Relaxed structures from a DFT study of Co on Ga's site in Ga2O3 (C2/m)

They can include metastable forms and reference structures, such as a clean host or a free molecule. Learned potentials proposed many of the starting structures, and made any amorphous part.

A periodic cell (CoGa67O102, charge +1, net moment 1 μB), relaxed in HSE06:
170
Lattice="-3.3664 -4.563 -11.2802 -1.3865 -12.168 5.6401 -10.8923 6.084 -5.6401" pbc="T T T"
Ga -13.567 1.52 -15.263
O -13.115 -4.558 -13.478
O -13.107 -1.521 -13.484
O -13.115 1.517 -13.485
Ga -10.201 -3.038 -12.938
Ga -10.199 0 -12.94
O -9.208 -1.517 -12.652
O -9.219 -4.562 -12.638
Ga -13.446 -6.079 -12.32
Ga -13.442 -3.038 -12.322
Ga -13.443 -0.003 -12.327
O -11.551 -6.081 -11.632
O -5.415 -4.568 -11.645
O -11.543 -3.044 -11.637
O -11.543 0.005 -11.646
O -13.608 -7.602 -10.907
O -7.469 -6.091 -10.908
O -13.601 -4.562 -10.909
O -7.462 -3.042 -10.92
O -13.595 -1.521 -10.915
Ga -11.704 -10.64 -10.23
Ga -11.723 -7.603 -10.235
Ga -5.573 -6.085 -10.248
Ga -11.704 -4.566 -10.227
Ga -5.581 -3.048 -10.231
Ga -11.701 -1.525 -10.233
Ga -11.706 1.516 -10.237
O -9.808 -7.605 -9.907
O -3.663 -6.086 -9.909
O -9.78 -4.58 -9.869
O -9.786 -1.526 -9.907
O -9.779 1.526 -9.924
Ga -8.806 -9.101 -9.614
Ga -8.806 -6.108 -9.612
Ga -8.799 -3.047 -9.619
Ga -8.805 -0.002 -9.616
O -12.037 -12.159 -9.076
O -12.025 -9.113 -9.056
O -5.93 -7.608 -9.094
O -12.025 -6.094 -9.054
O -5.932 -4.575 -9.071
O -12.036 -3.047 -9.072
O -5.919 -1.525 -9.074
O -12.033 -0.002 -9.076
O -12.04 3.037 -9.082
O -8.338 -12.152 -7.848
O -8.383 -9.029 -7.789
O -8.383 -6.18 -7.786
O -8.339 -3.057 -7.841
O -8.346 -0.001 -7.842
Ga -5.453 -13.688 -7.3
Ga -5.45 -10.644 -7.302
Ga -11.563 -9.133 -7.289
Ga -5.471 -7.606 -7.332
Ga -11.564 -6.076 -7.287
Ga -5.452 -4.567 -7.3
Ga -11.585 -3.04 -7.297
Ga -5.456 -1.524 -7.298
Ga -11.583 0 -7.298
Ga -11.588 3.042 -7.303
O -4.47 -12.164 -7.004
O -10.583 -10.649 -7.009
O -4.481 -9.113 -7
O -10.505 -7.605 -6.979
O -4.482 -6.098 -7.001
O -10.584 -4.56 -7.004
O -4.471 -3.047 -7.007
O -10.594 -1.522 -7.006
O -10.596 1.523 -7.013
O -10.599 4.565 -7.017
Ga -8.682 -13.69 -6.695
Ga -8.684 -10.657 -6.68
Ga -8.685 -4.553 -6.674
Ga -2.549 -3.043 -6.693
Ga -8.683 -1.519 -6.685
Ga -8.685 1.523 -6.685
Co -8.703 -7.604 -6.619
O -6.89 -7.604 -6.058
O -6.802 -13.683 -6.006
O -6.81 -10.62 -6.008
O -12.918 -9.115 -6.015
O -12.919 -6.099 -6.014
O -6.81 -4.589 -6.003
O -6.801 -1.529 -5.999
O -6.799 1.524 -6.004
O -8.847 -12.15 -5.277
O -8.862 -9.051 -5.325
O -8.863 -6.158 -5.323
O -2.705 -4.562 -5.279
O -8.849 -3.059 -5.269
O -2.712 -1.525 -5.279
O -8.848 -0.001 -5.272
O -8.847 3.048 -5.278
Ga -6.965 -12.177 -4.59
Ga -6.949 -9.138 -4.587
Ga -13.112 -7.606 -4.595
Ga -6.947 -6.071 -4.585
Ga -6.963 -3.033 -4.584
Ga -6.961 0.004 -4.588
Ga -6.953 3.046 -4.593
O -5.056 -15.214 -4.27
O -5.057 -12.162 -4.272
O -5.047 -9.119 -4.285
O -11.192 -7.605 -4.288
O -5.044 -6.091 -4.284
O -11.17 -4.568 -4.281
O -5.051 -3.05 -4.269
O -11.184 -1.519 -4.265
O -5.046 -0.001 -4.273
O -11.185 1.522 -4.267
Ga -4.073 -13.689 -3.982
Ga -4.059 -10.646 -3.983
Ga -10.209 -9.114 -3.975
Ga -4.045 -7.606 -3.981
Ga -10.211 -6.095 -3.973
Ga -4.052 -4.565 -3.984
Ga -10.197 -3.039 -3.97
Ga -4.063 -1.524 -3.983
Ga -10.194 0.002 -3.977
Ga -10.194 3.042 -3.981
O -7.286 -7.605 -3.458
O -7.322 -10.64 -3.444
O -7.319 -4.571 -3.438
O -7.3 -1.518 -3.428
O -7.292 1.528 -3.433
O -3.61 -13.691 -2.209
O -3.6 -10.648 -2.21
O -9.727 -9.12 -2.212
O -3.597 -7.608 -2.207
O -9.731 -6.085 -2.209
O -3.606 -4.569 -2.206
O -9.74 -3.04 -2.196
O -3.606 -1.523 -2.206
O -3.597 1.521 -2.211
Ga -6.846 -10.648 -1.663
Ga -6.839 -7.608 -1.668
Ga -6.846 -4.566 -1.658
Ga -6.84 -1.52 -1.652
O -5.857 -12.168 -1.38
O -5.852 -9.129 -1.387
O -5.856 -6.086 -1.374
O -11.991 -4.563 -1.372
O -5.858 -3.047 -1.371
Ga -3.937 -12.17 -1.055
Ga -3.934 -9.13 -1.05
Ga -3.94 -3.045 -1.051
Ga -3.939 0.001 -1.051
Ga -10.072 -7.603 -1.038
Ga -3.938 -6.089 -1.048
Ga -10.079 -4.563 -1.042
O -2.04 -9.132 -0.365
O -8.177 -7.598 -0.364
O -2.043 -6.084 -0.365
O -8.187 -4.564 -0.355
O -2.046 -3.045 -0.373
O -4.091 -10.656 0.356
O -4.094 -7.607 0.357
O -10.234 -6.078 0.368
O -4.101 -4.563 0.37
Ga -2.203 -10.646 1.044
Ga -2.206 -7.603 1.047
Ga -2.202 -4.566 1.032
O -6.422 -9.122 1.365
O -6.413 -6.066 1.402
Ga -5.44 -10.649 1.653
Ga -5.435 -7.602 1.655
O -2.537 -12.166 2.2
O -2.537 -9.127 2.202
O -2.56 -6.077 2.207
Ga -2.088 -12.168 3.979

A periodic cell (CoGa67O102), relaxed in HSE06:
170
Lattice="-3.3664 -4.563 -11.2802 -1.3865 -12.168 5.6401 -10.8923 6.084 -5.6401" pbc="T T T"
Ga -13.564 1.52 -15.262
O -13.113 -4.56 -13.482
O -13.106 -1.522 -13.484
O -13.115 1.516 -13.485
Ga -10.204 -3.037 -12.939
Ga -10.204 0.006 -12.939
O -9.215 -1.516 -12.651
O -9.22 -4.56 -12.644
Ga -13.443 -6.083 -12.323
Ga -13.448 -3.04 -12.323
Ga -13.449 -0.004 -12.326
O -11.553 -6.081 -11.641
O -5.413 -4.564 -11.645
O -11.548 -3.043 -11.641
O -11.55 0.001 -11.645
O -13.604 -7.603 -10.912
O -7.47 -6.086 -10.903
O -13.604 -4.561 -10.913
O -7.463 -3.04 -10.916
O -13.601 -1.522 -10.914
Ga -11.706 -10.64 -10.228
Ga -11.714 -7.604 -10.227
Ga -5.575 -6.083 -10.238
Ga -11.706 -4.568 -10.228
Ga -5.576 -3.042 -10.232
Ga -11.707 -1.524 -10.235
Ga -11.707 1.52 -10.239
O -9.801 -7.605 -9.923
O -3.66 -6.085 -9.911
O -9.787 -4.579 -9.888
O -9.792 -1.526 -9.908
O -9.787 1.523 -9.914
Ga -8.803 -9.104 -9.583
Ga -8.803 -6.106 -9.582
Ga -8.806 -3.05 -9.618
Ga -8.806 -0.003 -9.619
O -12.043 -12.163 -9.076
O -12.042 -9.122 -9.065
O -5.912 -7.606 -9.088
O -12.042 -6.087 -9.064
O -5.915 -4.565 -9.073
O -12.042 -3.045 -9.074
O -5.91 -1.519 -9.075
O -12.04 -0.001 -9.077
O -12.049 3.038 -9.079
O -8.345 -12.154 -7.845
O -8.358 -9.066 -7.799
O -8.358 -6.144 -7.798
O -8.345 -3.056 -7.842
O -8.352 -0.005 -7.843
Ga -5.452 -13.689 -7.3
Ga -5.452 -10.644 -7.299
Ga -11.556 -9.113 -7.292
Ga -5.487 -7.606 -7.311
Ga -11.556 -6.096 -7.292
Ga -5.451 -4.566 -7.298
Ga -11.587 -3.046 -7.298
Ga -5.45 -1.522 -7.299
Ga -11.588 -0.002 -7.299
Ga -11.592 3.041 -7.303
O -4.466 -12.166 -7.008
O -10.595 -10.648 -7.006
O -4.477 -9.116 -7.008
O -10.549 -7.605 -7.007
O -4.478 -6.096 -7.007
O -10.594 -4.562 -7.004
O -4.464 -3.045 -7.009
O -10.6 -1.524 -7.009
O -10.602 1.521 -7.012
O -10.604 4.562 -7.012
Ga -8.687 -13.68 -6.689
Ga -8.684 -10.625 -6.692
Ga -8.683 -4.586 -6.69
Ga -2.545 -3.044 -6.69
Ga -8.686 -1.53 -6.685
Ga -8.687 1.519 -6.688
Co -8.679 -7.605 -6.594
O -6.799 -13.686 -6.005
O -6.799 -10.64 -6.002
O -12.927 -9.124 -6.012
O -6.845 -7.605 -6.022
O -12.926 -6.09 -6.011
O -6.798 -4.57 -6
O -6.797 -1.524 -6.003
O -6.798 1.522 -6.005
O -8.848 -12.158 -5.276
O -8.851 -9.077 -5.299
O -8.851 -6.134 -5.299
O -2.71 -4.565 -5.276
O -8.847 -3.052 -5.273
O -2.711 -1.522 -5.276
O -8.849 -0.002 -5.274
O -8.85 3.043 -5.276
Ga -6.963 -12.166 -4.595
Ga -6.96 -9.122 -4.598
Ga -13.102 -7.607 -4.599
Ga -6.959 -6.086 -4.597
Ga -6.961 -3.044 -4.591
Ga -6.959 0 -4.592
Ga -6.957 3.045 -4.594
O -5.048 -15.21 -4.271
O -5.049 -12.165 -4.27
O -5.047 -9.121 -4.275
O -11.192 -7.607 -4.269
O -5.045 -6.086 -4.273
O -11.175 -4.57 -4.273
O -5.045 -3.044 -4.268
O -11.182 -1.523 -4.268
O -5.043 0.001 -4.27
O -11.184 1.519 -4.271
Ga -4.062 -13.688 -3.981
Ga -4.059 -10.644 -3.981
Ga -10.195 -9.119 -3.987
Ga -4.054 -7.604 -3.978
Ga -10.195 -6.096 -3.987
Ga -4.055 -4.564 -3.978
Ga -10.193 -3.045 -3.978
Ga -4.057 -1.521 -3.977
Ga -10.195 -0.001 -3.98
Ga -10.198 3.042 -3.98
O -7.308 -10.639 -3.44
O -7.29 -7.605 -3.437
O -7.306 -4.571 -3.436
O -7.295 -1.521 -3.432
O -7.292 1.524 -3.435
O -3.606 -13.69 -2.206
O -3.602 -10.645 -2.207
O -9.736 -9.126 -2.21
O -3.6 -7.604 -2.202
O -9.738 -6.087 -2.21
O -3.605 -4.564 -2.2
O -9.741 -3.042 -2.201
O -3.606 -1.52 -2.199
O -3.602 1.525 -2.204
Ga -6.841 -10.647 -1.664
Ga -6.838 -7.607 -1.66
Ga -6.842 -4.565 -1.658
Ga -6.839 -1.52 -1.654
O -5.851 -12.167 -1.374
O -5.85 -9.128 -1.372
O -5.853 -6.085 -1.366
O -11.991 -4.564 -1.37
O -5.854 -3.044 -1.376
Ga -3.931 -12.168 -1.05
Ga -3.935 -9.127 -1.046
Ga -10.074 -7.606 -1.045
Ga -3.94 -6.083 -1.039
Ga -10.075 -4.565 -1.046
Ga -3.943 -3.042 -1.037
Ga -3.94 0.002 -1.041
O -2.042 -9.129 -0.364
O -8.181 -7.603 -0.362
O -2.044 -6.085 -0.364
O -8.187 -4.565 -0.362
O -2.046 -3.043 -0.369
O -4.094 -10.65 0.363
O -4.096 -7.606 0.364
O -10.235 -6.083 0.365
O -4.102 -4.563 0.377
Ga -2.201 -10.651 1.042
Ga -2.205 -7.606 1.047
Ga -2.207 -4.565 1.042
O -6.426 -9.121 1.37
O -6.421 -6.068 1.391
Ga -5.44 -10.645 1.659
Ga -5.441 -7.597 1.661
O -2.543 -12.169 2.202
O -2.537 -9.13 2.203
O -2.546 -6.084 2.206
Ga -2.087 -12.169 3.979

A periodic cell (CoGa67O102, charge -1, net moment 3 μB), relaxed in HSE06:
170
Lattice="-3.3664 -4.563 -11.2802 -1.3865 -12.168 5.6401 -10.8923 6.084 -5.6401" pbc="T T T"
Ga -13.557 1.519 -15.26
O -13.104 -4.565 -13.489
O -13.106 -1.524 -13.486
O -13.102 1.518 -13.483
Ga -10.209 -3.045 -12.941
Ga -10.209 -0.002 -12.941
O -9.215 -4.562 -12.658
O -9.225 -1.526 -12.649
Ga -13.438 -6.088 -12.331
Ga -13.451 -3.044 -12.329
Ga -13.45 -0.003 -12.325
O -11.55 -6.086 -11.655
O -11.559 -3.041 -11.651
O -5.405 -4.56 -11.646
O -11.558 -0.006 -11.645
O -13.596 -7.608 -10.923
O -7.46 -6.08 -10.92
O -13.606 -4.562 -10.922
O -7.464 -3.047 -10.91
O -13.612 -1.522 -10.917
Ga -11.714 -10.652 -10.238
Ga -11.701 -7.607 -10.231
Ga -5.573 -6.082 -10.225
Ga -11.716 -4.561 -10.241
Ga -5.56 -3.036 -10.238
Ga -11.718 -1.52 -10.237
Ga -11.715 1.521 -10.235
O -9.789 -7.606 -9.909
O -3.652 -6.084 -9.914
O -9.808 -4.557 -9.937
O -9.805 -1.523 -9.911
O -9.809 1.512 -9.902
Ga -8.806 -9.136 -9.605
Ga -8.806 -6.074 -9.608
Ga -8.815 -3.046 -9.615
Ga -8.81 -0.004 -9.624
O -12.057 -12.175 -9.076
O -12.065 -9.136 -9.089
O -5.894 -7.604 -9.07
O -12.064 -6.076 -9.091
O -5.879 -4.551 -9.083
O -12.058 -3.038 -9.08
O -5.894 -1.52 -9.075
O -12.059 0 -9.077
O -12.048 3.045 -9.074
O -8.28 -9.222 -7.884
O -8.28 -5.99 -7.887
O -8.358 -12.187 -7.837
O -8.357 -3.025 -7.844
O -8.357 0.001 -7.846
Ga -5.448 -13.691 -7.299
Ga -5.456 -10.65 -7.299
Ga -11.6 -9.125 -7.308
Ga -5.472 -7.605 -7.279
Ga -11.599 -6.086 -7.31
Ga -5.453 -4.561 -7.301
Ga -11.593 -3.042 -7.304
Ga -5.444 -1.519 -7.299
Ga -11.597 0.001 -7.304
Ga -11.592 3.042 -7.3
O -4.457 -12.172 -7.016
O -10.615 -10.651 -7.016
O -4.466 -9.129 -7.018
O -10.66 -7.606 -7.037
O -4.464 -6.083 -7.017
O -10.613 -4.56 -7.02
O -4.455 -3.039 -7.013
O -10.61 -1.518 -7.014
O -10.608 1.519 -7.01
O -10.604 4.561 -7.009
Ga -8.693 -13.69 -6.674
Ga -8.684 -10.634 -6.689
Co -8.685 -7.606 -6.69
Ga -8.682 -4.578 -6.694
Ga -2.547 -3.044 -6.682
Ga -8.69 -1.521 -6.684
Ga -8.69 1.52 -6.688
O -6.789 -13.7 -6.001
O -6.774 -10.681 -5.992
O -12.945 -9.137 -5.998
O -12.942 -6.073 -5.998
O -6.773 -4.53 -5.996
O -6.789 -1.507 -6.006
O -6.794 1.521 -6.004
O -6.732 -7.606 -5.93
O -8.848 -12.196 -5.27
O -2.715 -4.565 -5.274
O -8.845 -3.016 -5.278
O -2.704 -1.518 -5.273
O -8.85 0.004 -5.277
O -8.852 3.037 -5.275
O -8.832 -9.233 -5.241
O -8.831 -5.979 -5.244
Ga -6.95 -12.163 -4.595
Ga -6.968 -9.12 -4.6
Ga -13.082 -7.606 -4.598
Ga -6.969 -6.09 -4.601
Ga -6.952 -3.046 -4.6
Ga -6.954 -0.002 -4.598
Ga -6.961 3.04 -4.595
O -5.028 -15.208 -4.271
O -5.029 -12.176 -4.264
O -11.167 -7.608 -4.27
O -5.043 -6.077 -4.25
O -11.191 -4.56 -4.264
O -5.033 -3.031 -4.267
O -11.18 -1.525 -4.275
O -5.038 0.004 -4.266
O -11.182 1.519 -4.275
O -5.041 -9.132 -4.248
Ga -4.038 -13.691 -3.977
Ga -4.053 -10.649 -3.975
Ga -10.182 -9.14 -3.991
Ga -4.066 -7.604 -3.978
Ga -10.18 -6.077 -3.992
Ga -4.059 -4.558 -3.975
Ga -10.189 -3.046 -3.989
Ga -4.046 -1.514 -3.976
Ga -10.198 -0.003 -3.984
Ga -10.198 3.04 -3.98
O -7.269 -10.656 -3.423
O -7.317 -7.605 -3.417
O -7.271 -4.552 -3.428
O -7.288 -1.52 -3.439
O -7.296 1.517 -3.437
O -3.587 -13.69 -2.2
O -3.596 -10.647 -2.197
O -9.749 -9.131 -2.203
O -3.599 -7.602 -2.201
O -9.746 -6.085 -2.205
O -3.593 -4.557 -2.201
O -9.736 -3.044 -2.212
O -3.591 -1.518 -2.201
O -3.6 1.52 -2.197
Ga -6.827 -10.647 -1.653
Ga -6.838 -7.604 -1.656
Ga -6.828 -4.561 -1.657
Ga -6.834 -1.522 -1.663
O -5.84 -12.169 -1.359
O -5.847 -9.123 -1.355
O -5.845 -6.085 -1.366
O -11.986 -4.564 -1.37
O -5.843 -3.037 -1.366
Ga -10.075 -7.607 -1.054
Ga -10.069 -4.564 -1.051
Ga -3.929 -12.168 -1.039
Ga -3.935 -9.122 -1.041
Ga -3.934 -6.079 -1.042
Ga -3.932 -3.039 -1.037
Ga -3.933 -0.001 -1.038
O -2.046 -9.121 -0.364
O -8.188 -7.611 -0.365
O -2.045 -6.084 -0.366
O -8.181 -4.563 -0.371
O -2.04 -3.04 -0.36
O -4.098 -10.641 0.373
O -4.098 -7.603 0.373
O -10.236 -6.09 0.36
O -4.095 -4.562 0.361
Ga -2.205 -10.649 1.048
Ga -2.203 -7.609 1.044
Ga -2.21 -4.563 1.056
O -6.434 -9.125 1.375
O -6.441 -6.091 1.351
Ga -5.442 -10.641 1.668
Ga -5.446 -7.601 1.67
O -2.539 -12.172 2.206
O -2.543 -9.128 2.207
O -2.518 -6.094 2.199
Ga -2.081 -12.169 3.98

A periodic cell (CoGa67O102, charge +1, net moment 1 μB), relaxed in DD-r2SCAN (26.5% exact exchange):
170
Lattice="-3.3153 -4.5262 -11.2031 -1.3831 -12.0698 5.6015 -10.7797 6.0349 -5.6015" pbc="T T T"
Ga -13.407 1.508 -15.157
O -12.959 -4.521 -13.386
O -12.952 -1.508 -13.391
O -12.959 1.505 -13.393
Ga -10.085 0 -12.852
Ga -10.086 -3.014 -12.85
O -9.108 -4.525 -12.554
O -9.097 -1.505 -12.567
Ga -13.295 -6.03 -12.236
Ga -13.291 -3.014 -12.236
Ga -13.291 -0.002 -12.241
O -5.341 -4.531 -11.561
O -11.41 -3.02 -11.554
O -11.411 0.005 -11.562
O -11.419 -6.032 -11.55
O -13.463 -7.541 -10.837
O -7.382 -6.042 -10.837
O -13.455 -4.525 -10.838
O -7.375 -3.017 -10.849
O -13.449 -1.508 -10.843
Ga -11.577 -10.554 -10.16
Ga -11.596 -7.541 -10.165
Ga -5.504 -6.036 -10.177
Ga -11.577 -4.529 -10.158
Ga -5.512 -3.024 -10.161
Ga -11.575 -1.512 -10.163
Ga -11.578 1.505 -10.167
O -9.671 1.514 -9.853
O -9.7 -7.544 -9.837
O -3.613 -6.037 -9.837
O -9.673 -4.542 -9.8
O -9.678 -1.513 -9.837
Ga -8.695 -3.021 -9.553
Ga -8.702 -9.029 -9.548
Ga -8.702 -6.058 -9.547
Ga -8.7 -0.002 -9.549
O -11.915 -12.062 -9.013
O -11.906 -9.041 -8.995
O -5.866 -7.546 -9.029
O -11.906 -6.044 -8.994
O -5.869 -4.539 -9.007
O -11.915 -3.022 -9.009
O -5.855 -1.513 -9.011
O -11.912 -0.001 -9.013
O -11.918 3.013 -9.018
O -8.238 -12.055 -7.795
O -8.239 -3.031 -7.788
O -8.245 0 -7.789
O -8.284 -8.958 -7.737
O -8.284 -6.128 -7.735
Ga -5.393 -13.578 -7.25
Ga -5.39 -10.558 -7.251
Ga -5.405 -7.544 -7.281
Ga -11.471 3.018 -7.252
Ga -11.447 -9.057 -7.241
Ga -11.448 -6.029 -7.239
Ga -5.392 -4.53 -7.249
Ga -11.468 -3.016 -7.247
Ga -5.396 -1.512 -7.248
Ga -11.467 0 -7.248
O -4.413 -12.066 -6.959
O -10.469 -10.562 -6.963
O -4.422 -9.041 -6.954
O -4.423 -6.047 -6.955
O -10.47 -4.524 -6.958
O -4.413 -3.022 -6.961
O -10.48 -1.51 -6.961
O -10.482 1.511 -6.967
O -10.485 4.528 -6.97
O -10.4 -7.543 -6.939
Ga -8.587 -13.581 -6.648
Ga -8.589 -10.573 -6.634
Co -8.603 -7.543 -6.573
Ga -8.591 -4.514 -6.628
Ga -2.51 -3.018 -6.646
Ga -8.588 -1.506 -6.638
Ga -8.589 1.511 -6.637
O -6.724 -13.573 -5.96
O -6.733 -10.534 -5.964
O -12.784 -9.042 -5.97
O -6.805 -7.543 -6.012
O -12.785 -6.049 -5.968
O -6.733 -4.553 -5.959
O -6.723 -1.517 -5.954
O -6.721 1.512 -5.959
O -8.77 -8.979 -5.29
O -8.771 -6.107 -5.288
O -8.757 -12.052 -5.244
O -2.672 -4.526 -5.246
O -8.759 -3.034 -5.236
O -2.68 -1.512 -5.246
O -8.758 -0.001 -5.24
O -8.756 3.023 -5.244
Ga -6.893 -12.079 -4.559
Ga -6.875 -9.065 -4.554
Ga -12.98 -7.544 -4.563
Ga -6.874 -6.022 -4.553
Ga -6.89 -3.009 -4.553
Ga -6.888 0.004 -4.557
Ga -6.881 3.021 -4.562
O -4.992 -9.045 -4.253
O -11.079 -7.543 -4.253
O -4.99 -6.042 -4.251
O -5.003 -15.091 -4.238
O -5.003 -12.063 -4.24
O -11.059 -4.531 -4.249
O -4.998 -3.026 -4.237
O -11.074 -1.506 -4.233
O -4.993 -0.001 -4.24
O -11.074 1.51 -4.234
Ga -4.022 -13.578 -3.954
Ga -4.008 -10.56 -3.955
Ga -3.993 -7.545 -3.952
Ga -4.001 -4.529 -3.956
Ga -4.012 -1.512 -3.955
Ga -10.085 3.018 -3.953
Ga -10.099 -9.041 -3.946
Ga -10.102 -6.045 -3.945
Ga -10.089 -3.014 -3.943
Ga -10.086 0.003 -3.949
O -7.254 -10.554 -3.419
O -7.219 -7.543 -3.433
O -7.251 -4.534 -3.414
O -7.233 -1.506 -3.404
O -7.225 1.515 -3.409
O -3.564 -13.58 -2.194
O -3.553 -10.562 -2.195
O -9.622 -9.046 -2.195
O -3.551 -7.546 -2.191
O -9.626 -6.036 -2.194
O -3.559 -4.532 -2.191
O -9.636 -3.015 -2.181
O -3.56 -1.511 -2.191
O -3.55 1.508 -2.195
Ga -6.783 -10.562 -1.652
Ga -6.777 -7.546 -1.656
Ga -6.784 -4.528 -1.647
Ga -6.777 -1.507 -1.641
O -5.796 -12.069 -1.373
O -5.792 -9.055 -1.38
O -5.796 -6.037 -1.367
O -11.873 -4.527 -1.365
O -5.797 -3.022 -1.365
Ga -3.895 -12.071 -1.046
Ga -3.893 -9.056 -1.041
Ga -9.974 -7.541 -1.03
Ga -3.897 -6.039 -1.039
Ga -9.98 -4.526 -1.034
Ga -3.899 -3.021 -1.043
Ga -3.897 0 -1.043
O -2.017 -9.058 -0.358
O -8.096 -7.536 -0.357
O -2.02 -6.034 -0.357
O -2.024 -3.02 -0.365
O -8.106 -4.527 -0.35
O -4.056 -10.569 0.351
O -4.059 -7.546 0.352
O -10.14 -6.029 0.362
O -4.066 -4.526 0.364
Ga -2.185 -10.56 1.036
Ga -2.189 -7.542 1.04
Ga -2.185 -4.529 1.026
O -6.366 -9.049 1.359
O -6.358 -6.018 1.396
Ga -5.386 -10.564 1.642
Ga -5.382 -7.541 1.644
O -2.524 -12.068 2.186
O -2.525 -9.053 2.188
O -2.548 -6.027 2.194
Ga -2.08 -12.07 3.952

A periodic cell (CoGa67O102, charge -1, net moment 3 μB), relaxed in DD-r2SCAN (26.5% exact exchange):
170
Lattice="-3.3153 -4.5262 -11.2031 -1.3831 -12.0698 5.6015 -10.7797 6.0349 -5.6015" pbc="T T T"
Ga -13.399 1.506 -15.155
O -12.95 -4.528 -13.398
O -12.953 -1.511 -13.394
O -12.949 1.505 -13.392
Ga -10.097 -3.021 -12.853
Ga -10.097 -0.003 -12.853
O -9.105 -4.525 -12.574
O -9.115 -1.514 -12.565
Ga -13.29 -6.039 -12.246
Ga -13.303 -3.019 -12.244
Ga -13.302 -0.003 -12.241
O -11.42 -6.037 -11.57
O -5.332 -4.524 -11.563
O -11.429 -3.017 -11.567
O -11.428 -0.007 -11.562
O -13.452 -7.546 -10.852
O -13.463 -4.525 -10.851
O -7.374 -6.031 -10.849
O -7.378 -3.022 -10.839
O -13.469 -1.51 -10.846
Ga -11.589 -10.566 -10.168
Ga -11.577 -7.545 -10.16
Ga -5.505 -6.033 -10.156
Ga -11.591 -4.524 -10.172
Ga -5.493 -3.012 -10.168
Ga -11.593 -1.508 -10.168
Ga -11.591 1.509 -10.166
O -9.702 -4.52 -9.866
O -9.683 -7.544 -9.837
O -3.604 -6.035 -9.845
O -9.699 -1.511 -9.84
O -9.704 1.5 -9.831
Ga -8.707 -0.004 -9.558
Ga -8.702 -9.062 -9.54
Ga -8.703 -6.025 -9.543
Ga -8.711 -3.021 -9.549
O -11.937 -12.076 -9.014
O -11.946 -9.063 -9.027
O -5.832 -7.542 -9.009
O -11.946 -6.026 -9.029
O -5.815 -4.514 -9.021
O -11.938 -3.014 -9.017
O -5.832 -1.508 -9.012
O -11.94 0 -9.015
O -11.928 3.021 -9.012
O -8.258 -12.09 -7.784
O -8.178 -9.154 -7.832
O -8.177 -5.935 -7.835
O -8.257 -2.999 -7.79
O -8.257 0.002 -7.793
Ga -5.4 -10.564 -7.251
Ga -11.486 -9.053 -7.259
Ga -11.484 -6.035 -7.261
Ga -5.396 -4.524 -7.252
Ga -11.477 -3.016 -7.255
Ga -11.481 0.001 -7.255
Ga -11.477 3.017 -7.25
Ga -5.391 -13.58 -7.25
Ga -5.415 -7.544 -7.232
Ga -5.387 -1.508 -7.25
O -4.403 -12.073 -6.971
O -10.502 -10.566 -6.971
O -4.411 -9.055 -6.973
O -10.553 -7.544 -6.993
O -4.41 -6.034 -6.973
O -10.499 -4.523 -6.975
O -4.401 -3.015 -6.968
O -10.496 -1.505 -6.969
O -10.495 1.507 -6.965
O -10.491 4.524 -6.965
Ga -8.599 -13.58 -6.628
Ga -8.59 -10.55 -6.641
Co -8.59 -7.544 -6.644
Ga -8.588 -4.538 -6.646
Ga -2.512 -3.02 -6.636
Ga -8.596 -1.508 -6.638
Ga -8.596 1.508 -6.642
O -6.713 -13.59 -5.957
O -12.812 -9.065 -5.953
O -12.809 -6.024 -5.953
O -6.697 -4.493 -5.95
O -6.713 -1.495 -5.961
O -6.718 1.509 -5.959
O -6.699 -10.596 -5.946
O -6.653 -7.545 -5.884
O -8.759 -12.098 -5.238
O -8.743 -9.161 -5.207
O -8.742 -5.929 -5.21
O -2.685 -4.528 -5.242
O -8.756 -2.992 -5.246
O -2.673 -1.506 -5.241
O -8.761 0.004 -5.245
O -8.763 3.012 -5.243
Ga -6.879 -12.065 -4.564
Ga -6.897 -9.047 -4.568
Ga -12.954 -7.545 -4.568
Ga -6.897 -6.04 -4.569
Ga -6.881 -3.021 -4.568
Ga -6.883 -0.002 -4.567
Ga -6.89 3.015 -4.564
O -4.977 -15.086 -4.24
O -4.977 -12.078 -4.231
O -4.99 -9.059 -4.215
O -11.058 -7.547 -4.238
O -4.992 -6.027 -4.217
O -11.082 -4.523 -4.232
O -4.982 -3.005 -4.234
O -11.07 -1.514 -4.244
O -4.987 0.005 -4.234
O -11.072 1.506 -4.244
Ga -10.077 -9.066 -3.962
Ga -4.018 -7.542 -3.951
Ga -10.075 -6.028 -3.964
Ga -10.082 -3.022 -3.961
Ga -10.091 -0.003 -3.956
Ga -10.091 3.015 -3.953
Ga -3.989 -13.581 -3.949
Ga -4.004 -10.564 -3.948
Ga -4.01 -4.521 -3.947
Ga -3.997 -1.501 -3.948
O -7.204 -10.571 -3.399
O -7.251 -7.544 -3.393
O -7.205 -4.514 -3.403
O -7.223 -1.507 -3.414
O -7.231 1.505 -3.413
O -3.543 -13.58 -2.185
O -3.552 -10.561 -2.183
O -9.647 -9.057 -2.188
O -3.555 -7.541 -2.187
O -9.643 -6.035 -2.19
O -3.548 -4.52 -2.186
O -9.634 -3.019 -2.197
O -3.547 -1.505 -2.186
O -3.555 1.507 -2.183
Ga -6.773 -1.509 -1.652
Ga -6.766 -10.562 -1.642
Ga -6.777 -7.542 -1.645
Ga -6.766 -4.524 -1.645
O -5.782 -12.071 -1.351
O -5.787 -6.036 -1.359
O -11.87 -4.527 -1.364
O -5.785 -3.013 -1.358
O -5.789 -9.049 -1.349
Ga -3.89 -12.07 -1.032
Ga -3.896 -9.048 -1.034
Ga -9.978 -7.546 -1.047
Ga -3.894 -6.031 -1.035
Ga -9.972 -4.527 -1.043
Ga -3.892 -3.014 -1.029
Ga -3.894 -0.001 -1.03
O -2.024 -9.047 -0.358
O -8.109 -7.549 -0.359
O -2.024 -6.035 -0.36
O -8.102 -4.526 -0.364
O -2.019 -3.016 -0.354
O -4.064 -10.555 0.366
O -4.063 -7.542 0.366
O -10.145 -6.041 0.353
O -4.061 -4.525 0.355
Ga -2.189 -10.563 1.04
Ga -2.186 -7.548 1.036
Ga -2.194 -4.526 1.047
O -6.386 -6.042 1.344
O -6.379 -9.05 1.369
Ga -5.39 -10.554 1.657
Ga -5.393 -7.538 1.659
O -2.529 -12.074 2.191
O -2.532 -9.054 2.192
O -2.506 -6.045 2.183
Ga -2.075 -12.07 3.952
